Relaxed structures: In(101) on HfN(110) (rock salt structure)

The metal film is strained to fit the substrate, and the learned potential PET-MAD placed it. DFT then relaxed the substrate's upper half and the film's two nearest planes, with the rest of the film rigid.

The strained film alone (44 In atoms), relaxed in r2SCAN+rVV10:
44
Lattice="3.1926 4.515 0 -15.9631 9.0301 0 0 0 29.7491" pbc="T T F"
In -6.283 6.13 16.024
In -11.729 6.888 15.997
In -3.34 7.393 16.047
In -8.869 8.177 15.995
In -0.983 2.139 16.091
In 1.923 3.276 16.103
In -3.622 4.142 16.064
In -0.679 5.39 16.092
In -14.391 8.994 16.078
In -5.937 9.406 16.068
In -11.483 10.213 16.108
In -0.262 0.395 18.802
In -2.887 2.45 18.837
In 0.022 3.687 18.821
In -5.493 4.51 18.786
In -2.6 5.741 18.79
In -8.103 6.538 18.777
In -5.209 7.788 18.79
In -10.697 8.568 18.797
In -7.813 9.81 18.758
In -13.31 10.631 18.809
In -10.407 11.847 18.771
In 0.696 1.898 21.527
In -1.916 3.951 21.527
In -7.43 4.772 21.527
In 0.987 5.182 21.527
In -4.528 6.003 21.527
In -10.043 6.824 21.527
In -1.626 7.234 21.527
In -7.14 8.055 21.527
In -12.655 8.876 21.527
In -9.752 10.108 21.527
In -12.364 12.16 21.527
In -1.217 2.345 24.226
In 1.685 3.576 24.226
In -3.829 4.397 24.226
In -0.927 5.629 24.226
In -6.441 6.45 24.226
In -11.956 7.27 24.226
In -3.539 7.681 24.226
In -9.053 8.502 24.226
In -14.568 9.323 24.226
In -6.151 9.733 24.226
In -11.666 10.554 24.226

The substrate's slab alone (42 Hf and 42 N atoms), relaxed in r2SCAN+rVV10:
84
Lattice="3.1926 4.515 0 -15.9631 9.0301 0 0 0 29.7491" pbc="T T F"
Hf -0.002 0.004 5.5
Hf -6.387 4.519 5.5
Hf -3.194 4.519 5.5
Hf -0.002 4.519 5.5
Hf -12.772 9.034 5.5
Hf -9.579 9.034 5.5
Hf -6.387 9.034 5.5
N -3.194 2.262 5.567
N -0.002 2.262 5.567
N -9.58 6.777 5.567
N -6.387 6.777 5.567
N -3.194 6.777 5.567
N -12.772 11.292 5.567
N -9.58 11.292 5.567
Hf -1.598 2.262 6.962
Hf 1.595 2.262 6.962
N -7.983 4.52 7.036
N -4.79 4.52 7.036
N -1.598 4.52 7.036
N 1.595 4.52 7.036
Hf -11.176 6.777 6.962
Hf -7.983 6.777 6.962
Hf -4.791 6.777 6.962
Hf -1.598 6.777 6.962
N -14.368 9.035 7.036
N -11.175 9.035 7.036
N -7.983 9.035 7.036
Hf -11.176 11.292 6.962
Hf 0 0 8.647
N -3.193 2.257 8.647
N 0 2.257 8.647
Hf -6.385 4.515 8.647
Hf -3.193 4.515 8.647
Hf 0 4.515 8.647
N -9.578 6.772 8.647
N -6.385 6.772 8.647
N -3.193 6.772 8.647
Hf -12.771 9.03 8.647
Hf -9.578 9.03 8.647
Hf -6.385 9.03 8.647
N -12.771 11.288 8.647
N -9.578 11.288 8.647
Hf -1.596 2.258 10.286
Hf 1.597 2.258 10.286
N -7.981 4.516 10.253
N -4.789 4.516 10.253
N -1.596 4.516 10.253
N 1.597 4.516 10.253
Hf -11.174 6.773 10.286
Hf -7.981 6.773 10.286
Hf -4.789 6.773 10.286
Hf -1.596 6.773 10.286
N -14.367 9.031 10.253
N -11.174 9.031 10.253
N -7.981 9.031 10.253
Hf -11.174 11.288 10.286
N -3.192 2.256 11.882
N 0 2.256 11.882
N -9.578 6.771 11.882
N -6.385 6.771 11.882
N -3.192 6.771 11.882
N -12.77 11.286 11.882
N -9.578 11.286 11.882
Hf -6.385 4.513 11.951
Hf -3.192 4.513 11.951
Hf 0 4.513 11.951
Hf 3.193 4.513 11.951
Hf -12.77 9.028 11.951
Hf -9.577 9.028 11.951
Hf -6.385 9.028 11.951
N -7.981 4.515 13.346
N -4.788 4.515 13.346
N -1.596 4.515 13.346
N 1.597 4.515 13.346
N -14.366 9.03 13.346
N -11.174 9.03 13.346
N -7.981 9.03 13.346
Hf -1.596 2.255 13.412
Hf 1.597 2.255 13.412
Hf -11.174 6.77 13.412
Hf -7.981 6.77 13.412
Hf -4.788 6.77 13.412
Hf -1.596 6.77 13.412
Hf -11.174 11.285 13.412

The strained film alone (44 In atoms), relaxed in r2SCAN+rVV10:
44
Lattice="3.1926 4.515 0 -15.9631 9.0301 0 0 0 29.7491" pbc="T T F"
In -0.819 2.104 15.564
In 2.084 3.335 15.564
In -3.431 4.156 15.564
In -0.528 5.388 15.564
In -6.043 6.209 15.564
In -11.557 7.029 15.564
In -3.141 7.44 15.564
In -8.655 8.261 15.564
In -14.17 9.082 15.564
In -5.753 9.492 15.564
In -11.267 10.313 15.564
In -0.124 0.498 18.337
In -2.736 2.55 18.337
In 0.166 3.781 18.337
In -5.349 4.602 18.337
In -2.446 5.834 18.337
In -7.961 6.655 18.337
In -5.058 7.886 18.337
In -10.573 8.707 18.337
In -7.67 9.938 18.337
In -13.185 10.759 18.337
In -10.283 11.991 18.337
In 0.861 2.171 21.038
In -4.653 2.992 21.038
In -1.751 4.223 21.038
In -7.266 5.044 21.038
In 1.151 5.455 21.038
In -4.363 6.276 21.038
In -9.878 7.097 21.038
In -6.975 8.328 21.038
In -12.49 9.149 21.038
In -9.587 10.38 21.038
In -12.2 12.433 21.038
In -1.052 2.618 23.737
In 1.85 3.849 23.737
In -3.664 4.67 23.737
In -9.179 5.491 23.737
In -0.762 5.901 23.737
In -6.276 6.722 23.737
In -11.791 7.543 23.737
In -3.374 7.954 23.737
In -8.889 8.774 23.737
In -14.403 9.595 23.737
In -11.501 10.827 23.737
